Relaxed structures: AgCd2CCl

Shear strain was applied to AgCd2CCl between [100] and [001]. The strain is the decrease of the right angle between them, in hundredths of a radian. Only the atoms relaxed in the strained cells.

AgCd2CCl (P4/mmm), relaxed in PBE (our DFT code):
{"group": "P4/mmm", "cell": {"a": 4.611, "c": 4.438}, "sites": [["Ag", "1a", 0, 0, 0], ["C", "1b", 0, 0, 0.5], ["Cd", "2e", 0, 0.5, 0.5], ["Cl", "1c", 0.5, 0.5, 0]]}

AgCd2CCl (P4/mmm), relaxed in PBEsol+D3(BJ) (SIESTA):
{"group": "P4/mmm", "cell": {"a": 4.457, "c": 4.313}, "sites": [["Ag", "1a", 0, 0, 0], ["C", "1b", 0, 0, 0.5], ["Cd", "2e", 0, 0.5, 0.5], ["Cl", "1c", 0.5, 0.5, 0]]}

AgCd2CCl (P4/mmm), +0.75% shear strain between [100] and [001], relaxed in r2SCAN (our DFT code):
{"group": "P2/m", "cell": {"a": 4.435, "b": 4.558, "c": 4.558, "beta": 90.43}, "sites": [["Ag", "1f", 0, 0.5, 0.5], ["C", "1h", 0.5, 0.5, 0.5], ["Cd", "1e", 0.5, 0.5, 0], ["Cd", "1g", 0.5, 0, 0.5], ["Cl", "1a", 0, 0, 0]]}

AgCd2CCl (P4/mmm), +0.75% shear strain between [100] and [001], relaxed in PBE (our DFT code):
{"group": "P2/m", "cell": {"a": 4.437, "b": 4.612, "c": 4.612, "beta": 90.43}, "sites": [["Ag", "1b", 0, 0.5, 0], ["C", "1e", 0.5, 0.5, 0], ["Cd", "1d", 0.5, 0, 0], ["Cd", "1h", 0.5, 0.5, 0.5], ["Cl", "1c", 0, 0, 0.5]]}

AgCd2CCl (P4/mmm), +0.75% shear strain between [100] and [001], relaxed in PBEsol+D3(BJ) (SIESTA):
{"group": "P2/m", "cell": {"a": 4.313, "b": 4.457, "c": 4.457, "beta": 90.43}, "sites": [["Ag", "1f", 0, 0.5, 0.5], ["C", "1h", 0.5, 0.5, 0.5], ["Cd", "1e", 0.5, 0.5, 0], ["Cd", "1g", 0.5, 0, 0.5], ["Cl", "1a", 0, 0, 0]]}

AgCd2CCl (P4/mmm), +1.5% shear strain between [100] and [001], relaxed in r2SCAN (our DFT code):
{"group": "P2/m", "cell": {"a": 4.435, "b": 4.558, "c": 4.559, "beta": 90.86}, "sites": [["Ag", "1f", 0, 0.5, 0.5], ["C", "1h", 0.5, 0.5, 0.5], ["Cd", "1e", 0.5, 0.5, 0], ["Cd", "1g", 0.5, 0, 0.5], ["Cl", "1a", 0, 0, 0]]}

AgCd2CCl (P4/mmm), +1.5% shear strain between [100] and [001], relaxed in PBE (our DFT code):
{"group": "P2/m", "cell": {"a": 4.437, "b": 4.612, "c": 4.612, "beta": 90.86}, "sites": [["Ag", "1h", 0.5, 0.5, 0.5], ["C", "1f", 0, 0.5, 0.5], ["Cd", "1b", 0, 0.5, 0], ["Cd", "1c", 0, 0, 0.5], ["Cl", "1d", 0.5, 0, 0]]}

AgCd2CCl (P4/mmm), +1.5% shear strain between [100] and [001], relaxed in PBEsol+D3(BJ) (SIESTA):
{"group": "P2/m", "cell": {"a": 4.313, "b": 4.457, "c": 4.457, "beta": 90.86}, "sites": [["Ag", "1f", 0, 0.5, 0.5], ["C", "1h", 0.5, 0.5, 0.5], ["Cd", "1e", 0.5, 0.5, 0], ["Cd", "1g", 0.5, 0, 0.5], ["Cl", "1a", 0, 0, 0]]}

AgCd2CCl (P4/mmm), +2.25% shear strain between [100] and [001], relaxed in r2SCAN (our DFT code):
{"group": "P2/m", "cell": {"a": 4.435, "b": 4.558, "c": 4.559, "beta": 91.29}, "sites": [["Ag", "1f", 0, 0.5, 0.5], ["C", "1h", 0.5, 0.5, 0.5], ["Cd", "1e", 0.5, 0.5, 0], ["Cd", "1g", 0.5, 0, 0.5], ["Cl", "1a", 0, 0, 0]]}

AgCd2CCl (P4/mmm), +2.25% shear strain between [100] and [001], relaxed in PBE (our DFT code):
{"group": "P2/m", "cell": {"a": 4.437, "b": 4.612, "c": 4.612, "beta": 91.29}, "sites": [["Ag", "1h", 0.5, 0.5, 0.5], ["C", "1f", 0, 0.5, 0.5], ["Cd", "1b", 0, 0.5, 0], ["Cd", "1c", 0, 0, 0.5], ["Cl", "1d", 0.5, 0, 0]]}

AgCd2CCl (P4/mmm), +2.25% shear strain between [100] and [001], relaxed in PBEsol+D3(BJ) (SIESTA):
{"group": "P2/m", "cell": {"a": 4.313, "b": 4.457, "c": 4.457, "beta": 91.29}, "sites": [["Ag", "1f", 0, 0.5, 0.5], ["C", "1h", 0.5, 0.5, 0.5], ["Cd", "1e", 0.5, 0.5, 0], ["Cd", "1g", 0.5, 0, 0.5], ["Cl", "1a", 0, 0, 0]]}
